Relaxed structures: R-3c LaCuO3(11-20) on Fm-3m TiC(100)

2 cells of LaCuO3(11-20) on 9 of TiC(100), with [1-102] along [011]; the film is strained by +3.0% and −1.6% in the plane and −0.4% along its normal. The learned potential PET-MAD placed the film on the substrate, for up to three pairs of terminations. DFT then relaxed up to 6 Å on each side of the interface, with the rest of the substrate held and the rest of the film rigid, and the same atoms of each slab alone.

The interface (54 C, 20 Cu, 20 La, 60 O and 54 Ti atoms), relaxed in r2SCAN+rVV10:
208
Lattice="-9.1767 0 0 -3.0589 -9.1767 0 0 0 40.32" pbc="T T F"
C -9.178 -6.118 7.325
C -6.119 -6.118 7.325
C -3.06 -6.118 7.325
C -9.178 -3.059 7.325
C -6.119 -3.059 7.325
C -3.06 -3.059 7.325
C -6.119 0 7.325
C -3.06 0 7.325
C -0.001 0 7.325
Ti -10.708 -7.647 7.426
Ti -7.649 -7.647 7.426
Ti -4.59 -7.647 7.426
Ti -7.649 -4.588 7.426
Ti -4.59 -4.588 7.426
Ti -1.531 -4.588 7.426
Ti -7.649 -1.529 7.426
Ti -4.59 -1.529 7.426
Ti -1.531 -1.529 7.426
Ti -9.178 -9.175 9.515
Ti -6.119 -9.175 9.515
Ti -3.06 -9.175 9.515
C -10.708 -7.648 9.498
C -7.649 -7.648 9.498
C -4.59 -7.648 9.498
Ti -9.178 -6.116 9.515
Ti -6.119 -6.116 9.515
Ti -3.06 -6.116 9.515
C -7.649 -4.589 9.498
C -4.59 -4.589 9.498
C -1.531 -4.589 9.498
Ti -9.178 -3.057 9.515
Ti -6.119 -3.057 9.515
Ti -3.06 -3.057 9.515
C -7.649 -1.53 9.498
C -4.59 -1.53 9.498
C -1.531 -1.53 9.498
Ti -10.707 -7.645 11.659
Ti -7.648 -7.645 11.659
Ti -4.589 -7.645 11.659
C -9.177 -6.119 11.652
C -6.118 -6.119 11.652
C -3.059 -6.119 11.652
Ti -7.648 -4.586 11.659
Ti -4.589 -4.586 11.659
Ti -1.53 -4.586 11.659
C -9.177 -3.06 11.652
C -6.118 -3.06 11.652
C -3.059 -3.06 11.652
Ti -7.648 -1.527 11.659
Ti -4.589 -1.527 11.659
Ti -1.53 -1.527 11.659
C -6.118 -0.001 11.652
C -3.059 -0.001 11.652
C 0 -0.001 11.652
Ti -6.116 -9.175 13.829
C -10.706 -7.647 13.828
C -7.646 -7.644 13.815
C -4.587 -7.645 13.825
Ti -9.172 -6.12 13.831
Ti -6.121 -6.124 13.821
Ti -3.058 -6.121 13.833
C -7.646 -4.596 13.813
C -4.591 -4.586 13.808
C -1.535 -4.59 13.822
Ti -9.179 -3.055 13.824
Ti -6.114 -3.064 13.826
Ti -3.052 -3.064 13.818
C -7.654 -1.523 13.808
C -4.584 -1.528 13.816
C -1.525 -1.532 13.817
Ti -9.168 -0.002 13.826
Ti -6.117 0.001 13.817
C -9.165 -9.173 15.962
C -3.069 -9.166 15.995
Ti -10.683 -7.651 15.998
Ti -7.651 -7.67 15.995
Ti -4.587 -7.662 15.991
C -9.181 -6.114 15.982
C -6.125 -6.13 15.969
C -3.046 -6.134 15.981
Ti -10.69 -4.598 15.992
Ti -7.67 -4.576 15.979
Ti -4.603 -4.584 15.958
C -9.16 -3.079 15.965
C -3.055 -3.055 15.962
C -6.128 -3.049 15.953
Ti -7.622 -1.541 15.985
Ti -4.597 -1.518 15.974
Ti -1.519 -1.508 15.981
C -3.051 -0.008 15.974
Ti -6.137 -6.114 18.019
C -4.649 -4.549 18.043
Ti -3.063 -3.071 18.006
Ti -3.076 -6.107 18.077
C -4.544 -1.593 18.14
C -1.517 -1.577 18.139
C -7.65 -1.501 18.096
C -4.578 -7.655 18.207
C -10.711 -7.609 18.18
C -7.604 -7.626 18.166
C -7.584 -4.645 18.156
C -1.534 -4.602 18.188
Ti -6.083 -3.112 18.247
Ti -9.117 -2.995 18.184
Ti -9.131 -0.047 18.202
Ti -6.109 -0.017 18.21
Ti -9.094 -6.157 18.301
Ti -3.072 -0.093 18.303
O -2.328 -4.553 19.332
O -4.651 -6.897 19.364
O -8.913 -3.065 20.049
O -6.058 -0.065 20.024
O -12.082 -8.81 20.138
O -9.355 -6.149 20.203
O -6.015 -3.033 20.234
Cu -4.443 -1.812 20.191
O -3.151 -0.274 20.207
Cu -10.722 -7.463 20.259
Cu -7.873 -4.446 20.729
Cu -4.522 -8.812 21.133
La -4.629 -4.988 21.076
La -7.756 -7.83 21.294
La -7.601 -1.277 21.258
La -1.567 -3.238 21.445
O -6.785 -5.651 21.6
O -3.837 -2.825 21.812
O -10.324 -7.848 22.193
O -0.892 -1.108 22.337
O -2.389 -5.289 22.358
O -5.316 -0.806 22.532
O -5.493 -8.043 22.58
O -8.442 -3.594 22.582
O -4.771 -5.382 23.465
Cu -6.224 -6.599 23.732
O -7.696 -1.071 23.694
Cu -9.316 -8.973 23.784
La -3.182 -7.852 23.827
Cu -3.217 -4.385 23.797
Cu -9.29 -2.102 23.849
La -3.202 -0.932 23.825
O -7.884 -7.611 23.86
La -9.399 -5.593 23.882
La -6.291 -3.194 24.018
O -1.738 -3.194 23.993
O -6.97 -5.284 24.967
O -2.513 -5.812 25.088
O -5.524 -1.097 25.149
O -0.815 -0.669 25.055
O -10.18 -8.027 25.175
O -4.066 -3.452 25.198
O -5.446 -7.636 25.305
O -8.513 -3.034 25.311
O -9.317 -5.526 26.266
O -3.199 -0.938 26.266
Cu -4.731 -8.965 26.535
La -7.789 -7.816 26.547
Cu -10.848 -6.67 26.535
La -4.73 -5.521 26.525
Cu -7.79 -4.376 26.535
La -1.671 -3.228 26.547
Cu -4.73 -2.082 26.535
La -7.789 -0.933 26.525
O -3.2 -7.819 26.803
O -6.259 -3.231 26.803
O -7.089 -5.77 27.758
O -2.366 -5.276 27.759
O -0.972 -1.182 27.758
O -5.425 -0.687 27.759
O -5.546 -8.03 27.952
O -8.605 -3.442 27.952
O -9.958 -7.526 28.067
O -3.84 -2.938 28.067
O -4.819 -5.346 29.022
O -7.878 -0.758 29.022
Cu -9.316 -8.904 29.232
Cu -6.253 -6.644 29.209
Cu -3.199 -4.315 29.232
Cu -9.312 -2.055 29.209
La -3.167 -7.824 29.299
La -9.298 -5.492 29.3
La -6.226 -3.236 29.299
La -3.18 -0.904 29.3
O -7.713 -7.867 29.485
O -1.595 -3.279 29.485
O -2.538 -5.665 30.331
O -5.597 -1.076 30.331
O -5.311 -7.587 30.468
O -8.37 -2.999 30.468
O -7.032 -5.393 30.737
O -0.914 -0.805 30.737
O -10.048 -7.834 30.896
O -3.93 -3.246 30.896
O -9.358 -5.404 31.812
O -3.24 -0.816 31.812
La -4.712 -5.567 31.92
La -7.77 -0.979 31.92
Cu -4.768 -8.803 32.014
La -7.738 -7.925 31.961
Cu -10.907 -6.569 32.017
Cu -7.827 -4.214 32.014
La -1.62 -3.336 31.961
Cu -4.789 -1.981 32.017
O -3.049 -7.976 32.094
O -6.108 -3.387 32.094
O -2.644 -5.224 32.949
O -5.703 -0.636 32.949
O -5.692 -7.487 33.001
O -8.751 -2.898 33.001

The strained slab of R-3c LaCuO3(11-20) alone (20 Cu, 20 La and 60 O atoms), relaxed in r2SCAN+rVV10:
100
Lattice="-9.1767 0 0 -3.0589 -9.1767 0 0 0 25.92" pbc="T T F"
O -5.69 -7.548 6.529
O -2.583 -5.217 6.478
O -8.751 -2.959 6.529
O -5.643 -0.627 6.478
Cu -4.775 -8.868 7.458
Cu -10.874 -6.532 7.457
O -9.187 -5.649 7.497
La -4.652 -5.645 7.522
Cu -7.834 -4.278 7.458
Cu -4.758 -1.943 7.456
La -7.713 -1.054 7.521
O -3.07 -1.061 7.496
La -7.745 -7.891 7.578
O -3.24 -7.696 7.639
La -1.629 -3.304 7.578
O -6.302 -3.104 7.639
O -6.949 -5.502 8.584
O -0.833 -0.915 8.586
O -10.103 -7.755 8.697
O -3.987 -3.168 8.695
O -2.264 -5.337 9.03
O -5.322 -0.749 9.03
O -5.583 -7.955 9.156
O -8.643 -3.368 9.156
O -4.619 -5.645 10.035
O -7.679 -1.056 10.034
La -3.149 -7.827 10.156
La -9.259 -5.559 10.176
La -6.209 -3.238 10.155
La -3.141 -0.971 10.176
Cu -9.296 -8.974 10.281
Cu -6.235 -6.645 10.275
Cu -3.178 -4.386 10.281
Cu -9.294 -2.057 10.275
O -7.87 -7.656 10.433
O -1.753 -3.068 10.433
O -6.869 -5.271 11.426
O -0.751 -0.683 11.426
O -2.459 -5.727 11.57
O -5.518 -1.138 11.57
O -10.187 -8.072 11.673
O -4.069 -3.483 11.673
O -5.441 -7.667 11.781
O -8.5 -3.078 11.781
O -9.287 -5.548 12.685
O -3.169 -0.959 12.685
La -4.7 -5.543 12.944
La -7.759 -0.954 12.944
Cu -4.701 -8.986 12.954
La -7.759 -7.837 12.966
Cu -10.818 -6.691 12.954
Cu -7.76 -4.398 12.954
La -1.641 -3.249 12.966
Cu -4.7 -2.103 12.954
O -3.17 -7.841 13.222
O -6.229 -3.252 13.222
O -7.06 -5.791 14.177
O -2.336 -5.297 14.178
O -0.942 -1.203 14.177
O -5.395 -0.708 14.178
O -5.516 -8.051 14.371
O -8.575 -3.463 14.371
O -9.928 -7.547 14.486
O -3.81 -2.959 14.486
O -4.789 -5.367 15.441
O -7.848 -0.779 15.441
Cu -6.223 -6.665 15.628
Cu -9.282 -2.077 15.628
Cu -9.287 -8.925 15.651
La -3.137 -7.846 15.718
La -9.268 -5.514 15.719
Cu -3.169 -4.337 15.651
La -6.196 -3.257 15.718
La -3.15 -0.925 15.719
O -7.683 -7.888 15.904
O -1.565 -3.3 15.904
O -2.508 -5.686 16.75
O -5.567 -1.098 16.75
O -5.281 -7.608 16.887
O -8.34 -3.02 16.887
O -7.002 -5.415 17.156
O -0.884 -0.826 17.156
O -10.018 -7.856 17.315
O -3.901 -3.267 17.315
O -9.328 -5.426 18.231
O -3.21 -0.837 18.231
La -4.682 -5.588 18.338
La -7.74 -1 18.338
Cu -4.738 -8.824 18.433
La -7.708 -7.946 18.38
Cu -10.877 -6.59 18.436
Cu -7.797 -4.236 18.433
La -1.59 -3.358 18.38
Cu -4.759 -2.002 18.436
O -3.019 -7.997 18.513
O -6.078 -3.409 18.513
O -5.662 -7.508 19.42
O -2.614 -5.246 19.368
O -8.721 -2.92 19.42
O -5.673 -0.657 19.368

The interface (54 C, 20 Cu, 20 La, 60 O and 54 Ti atoms), relaxed in r2SCAN+rVV10:
208
Lattice="-9.1767 0 0 -3.0589 -9.1767 0 0 0 40.32" pbc="T T F"
C -9.178 -6.118 7.303
C -6.119 -6.118 7.303
C -3.06 -6.118 7.303
C -9.178 -3.059 7.303
C -6.119 -3.059 7.303
C -3.06 -3.059 7.303
C -6.119 0 7.303
C -3.06 0 7.303
C -0.001 0 7.303
Ti -10.708 -7.647 7.403
Ti -7.649 -7.647 7.403
Ti -4.59 -7.647 7.403
Ti -7.649 -4.588 7.403
Ti -4.59 -4.588 7.403
Ti -1.531 -4.588 7.403
Ti -7.649 -1.529 7.403
Ti -4.59 -1.529 7.403
Ti -1.531 -1.529 7.403
Ti -9.178 -9.175 9.492
Ti -6.119 -9.175 9.492
Ti -3.06 -9.175 9.492
C -10.708 -7.648 9.476
C -7.649 -7.648 9.476
C -4.59 -7.648 9.476
Ti -9.178 -6.116 9.492
Ti -6.119 -6.116 9.492
Ti -3.06 -6.116 9.492
C -7.649 -4.589 9.476
C -4.59 -4.589 9.476
C -1.531 -4.589 9.476
Ti -9.178 -3.057 9.492
Ti -6.119 -3.057 9.492
Ti -3.06 -3.057 9.492
C -7.649 -1.53 9.476
C -4.59 -1.53 9.476
C -1.531 -1.53 9.476
Ti -10.707 -7.645 11.637
Ti -7.648 -7.645 11.637
Ti -4.589 -7.645 11.637
C -9.177 -6.119 11.629
C -6.118 -6.119 11.629
C -3.059 -6.119 11.629
Ti -7.648 -4.586 11.637
Ti -4.589 -4.586 11.637
Ti -1.53 -4.586 11.637
C -9.177 -3.06 11.629
C -6.118 -3.06 11.629
C -3.059 -3.06 11.629
Ti -7.648 -1.527 11.637
Ti -4.589 -1.527 11.637
Ti -1.53 -1.527 11.637
C -6.118 -0.001 11.629
C -3.059 -0.001 11.629
C 0 -0.001 11.629
Ti -6.117 -9.169 13.803
Ti -3.064 -9.175 13.806
C -10.708 -7.643 13.778
C -7.643 -7.644 13.783
C -4.59 -7.644 13.786
Ti -9.178 -6.119 13.812
Ti -6.117 -6.12 13.82
Ti -3.062 -6.123 13.806
C -10.704 -4.588 13.79
C -7.649 -4.586 13.802
C -4.592 -4.586 13.796
Ti -9.179 -3.066 13.81
Ti -6.121 -3.064 13.811
Ti -3.06 -3.06 13.813
C -7.646 -1.529 13.785
C -4.59 -1.53 13.785
C -1.528 -1.531 13.789
Ti -6.116 -0.001 13.803
C -9.176 -9.17 15.924
C -3.061 -9.172 15.937
C -3.059 -6.109 15.939
C -9.191 -3.066 15.945
C -3.061 -3.059 15.937
C -3.05 -0.003 15.937
Ti -10.704 -7.653 15.974
Ti -4.58 -7.651 15.997
Ti -7.651 -7.646 15.986
C -9.177 -6.132 15.953
C -6.118 -6.115 15.965
Ti -7.651 -4.613 15.988
Ti -4.57 -4.599 15.991
Ti -1.551 -4.614 15.982
C -6.113 -3.063 15.955
Ti -7.657 -1.5 15.953
Ti -4.572 -1.514 15.96
Ti -1.548 -1.515 15.974
Ti -9.212 -3.075 18.005
Ti -6.123 -3.008 18.017
C -7.638 -1.511 18.049
C -10.713 -7.668 18.06
C -7.624 -7.658 18.08
C -4.573 -7.634 18.1
C -10.672 -4.568 18.123
C -4.61 -4.522 18.138
C -1.492 -1.567 18.104
C -4.61 -1.535 18.083
Ti -6.121 -9.148 18.212
C -7.658 -4.607 18.159
Ti -3.064 -3.047 18.242
Ti -6.107 -0.034 18.215
Ti -9.23 -6.226 18.288
Ti -6.079 -6.165 18.258
Ti -3.047 -6.131 18.251
Ti -9.14 -0.017 18.286
O -7.737 -3.864 19.296
O -5.894 -9.174 20.059
O -3.152 -5.994 20.062
Cu -1.445 -1.71 20.107
O -6.179 -0.116 20.117
O -9.306 -6.397 20.194
O -5.98 -5.838 20.154
Cu -4.753 -4.145 20.16
O -3.092 -2.962 20.183
O -9.167 -0.168 20.211
La -7.689 -2.054 21.103
Cu -10.102 -8.019 21.164
La -4.509 -7.565 21.173
Cu -7.596 -6.128 21.159
La -10.764 -4.799 21.325
O -5.568 -2.994 21.503
La -4.38 -0.815 21.455
O -9.936 -2.587 21.703
O -6.963 -7.54 22.339
O -11.141 -7.06 22.37
O -8.318 -5.1 22.636
O -6.834 -0.174 22.62
O -3.71 -4.667 22.72
O -2.103 -0.48 22.781
O -7.651 -2.494 23.518
O -4.493 -7.129 23.632
La -5.974 -4.886 23.771
Cu -9.032 -3.724 23.829
Cu -6.037 -8.355 23.874
La -9.069 -7.142 23.949
Cu -2.964 -6.013 23.862
Cu -6.109 -1.505 23.895
O -10.581 -4.801 24.038
La -2.892 -2.646 24.017
O -4.484 -0.584 24.023
La -9.11 -0.236 24.022
O -6.76 -6.987 25.028
O -5.372 -2.9 24.981
O -9.797 -2.372 25.022
O -11.457 -7.338 25.093
O -3.771 -5.07 25.434
O -8.242 -4.692 25.446
O -2.163 -0.024 25.431
O -6.865 -0.46 25.455
O -9.089 -7.173 26.349
O -2.971 -2.584 26.349
Cu -10.62 -8.316 26.618
La -4.502 -7.168 26.607
Cu -7.562 -6.023 26.618
La -10.62 -4.874 26.63
Cu -4.503 -3.728 26.618
La -7.561 -2.58 26.607
Cu -1.444 -1.435 26.618
La -4.502 -0.286 26.63
O -6.031 -4.878 26.886
O -9.09 -0.289 26.886
O -6.862 -7.417 27.84
O -11.315 -6.922 27.842
O -9.92 -2.828 27.84
O -5.197 -2.334 27.842
O -8.387 -5.119 28.167
O -3.68 -4.642 28.161
O -2.269 -0.53 28.167
O -6.739 -0.054 28.161
O -4.497 -7.181 29.106
O -7.556 -2.593 29.106
Cu -6.025 -8.337 29.328
Cu -2.982 -6.009 29.329
Cu -9.084 -3.748 29.328
Cu -6.041 -1.42 29.329
La -9.092 -7.173 29.365
La -6.034 -4.878 29.374
La -2.975 -2.585 29.365
La -9.093 -0.29 29.374
O -10.626 -4.868 29.592
O -4.508 -0.28 29.592
O -11.435 -7.343 30.409
O -6.733 -6.993 30.409
O -5.317 -2.754 30.409
O -9.792 -2.405 30.409
O -3.807 -5.016 31.021
O -8.269 -4.754 31.023
O -6.866 -0.428 31.021
O -2.151 -0.166 31.023
O -9.084 -7.189 31.862
O -2.967 -2.6 31.862
La -10.627 -4.882 32.035
La -4.51 -0.294 32.035
Cu -10.712 -8.222 32.094
La -4.507 -7.177 32.071
Cu -7.474 -6.134 32.093
Cu -4.594 -3.634 32.094
La -7.566 -2.589 32.071
Cu -1.356 -1.546 32.093
O -6.037 -4.88 32.312
O -9.096 -0.292 32.312
O -6.633 -7.524 33.032
O -2.373 -6.832 33.033
O -9.692 -2.936 33.032
O -5.432 -2.244 33.033

The strained slab of R-3c LaCuO3(11-20) alone (20 Cu, 20 La and 60 O atoms), relaxed in r2SCAN+rVV10:
100
Lattice="-9.1767 0 0 -3.0589 -9.1767 0 0 0 25.92" pbc="T T F"
O -3.546 -5.221 6.543
O -8.475 -4.606 6.542
O -6.604 -0.633 6.543
O -2.357 -0.017 6.543
Cu -10.555 -8.478 7.476
La -4.539 -7.212 7.545
O -9.191 -7.098 7.452
Cu -7.644 -5.981 7.469
Cu -4.437 -3.889 7.476
La -7.598 -2.624 7.545
O -3.072 -2.51 7.452
Cu -1.526 -1.393 7.469
La -10.619 -4.974 7.551
La -4.501 -0.386 7.551
O -5.982 -5.031 7.673
O -9.041 -0.443 7.674
O -6.881 -7.366 8.559
O -11.45 -7.188 8.569
O -9.941 -2.779 8.558
O -5.332 -2.599 8.57
O -8.294 -5.011 9.181
O -3.673 -4.743 9.18
O -2.177 -0.422 9.181
O -6.732 -0.154 9.181
O -4.559 -7.114 10.049
O -7.618 -2.526 10.049
La -9.08 -7.181 10.174
La -6.012 -4.898 10.197
La -2.962 -2.592 10.174
La -9.071 -0.309 10.197
Cu -6.037 -8.323 10.267
Cu -2.971 -6.071 10.269
Cu -9.096 -3.735 10.267
Cu -6.03 -1.482 10.269
O -10.575 -4.987 10.411
O -4.457 -0.398 10.411
O -11.455 -7.441 11.416
O -6.79 -6.97 11.405
O -5.337 -2.852 11.416
O -9.849 -2.382 11.405
O -3.751 -5.109 11.815
O -8.29 -4.646 11.814
O -6.81 -0.521 11.815
O -2.172 -0.058 11.814
O -9.091 -7.186 12.68
O -2.973 -2.598 12.68
Cu -10.623 -8.33 12.949
La -4.504 -7.182 12.938
Cu -7.564 -6.037 12.948
Cu -4.505 -3.742 12.949
La -7.563 -2.593 12.938
Cu -1.446 -1.448 12.948
La -10.622 -4.888 12.96
La -4.505 -0.299 12.96
O -6.034 -4.891 13.217
O -9.092 -0.303 13.217
O -6.864 -7.43 14.171
O -11.317 -6.936 14.173
O -9.923 -2.842 14.171
O -5.199 -2.347 14.173
O -8.389 -5.132 14.497
O -3.682 -4.656 14.492
O -2.271 -0.544 14.497
O -6.741 -0.067 14.492
O -4.499 -7.195 15.437
O -7.558 -2.606 15.437
Cu -6.027 -8.35 15.659
La -9.095 -7.187 15.695
Cu -2.985 -6.022 15.66
La -6.036 -4.892 15.705
Cu -9.086 -3.762 15.659
La -2.977 -2.599 15.695
Cu -6.044 -1.434 15.66
La -9.095 -0.304 15.705
O -10.628 -4.882 15.923
O -4.511 -0.293 15.923
O -11.437 -7.356 16.74
O -6.735 -7.007 16.74
O -5.319 -2.768 16.74
O -9.794 -2.419 16.74
O -3.809 -5.03 17.352
O -8.271 -4.768 17.354
O -6.868 -0.441 17.352
O -2.153 -0.18 17.354
O -9.086 -7.202 18.193
O -2.969 -2.614 18.193
Cu -10.714 -8.236 18.424
La -4.509 -7.191 18.402
Cu -7.476 -6.148 18.424
La -10.63 -4.896 18.366
Cu -4.596 -3.648 18.424
La -7.568 -2.603 18.402
Cu -1.359 -1.56 18.424
La -4.512 -0.308 18.366
O -6.039 -4.894 18.642
O -9.098 -0.306 18.642
O -6.635 -7.538 19.363
O -2.375 -6.846 19.364
O -9.694 -2.949 19.363
O -5.434 -2.257 19.364
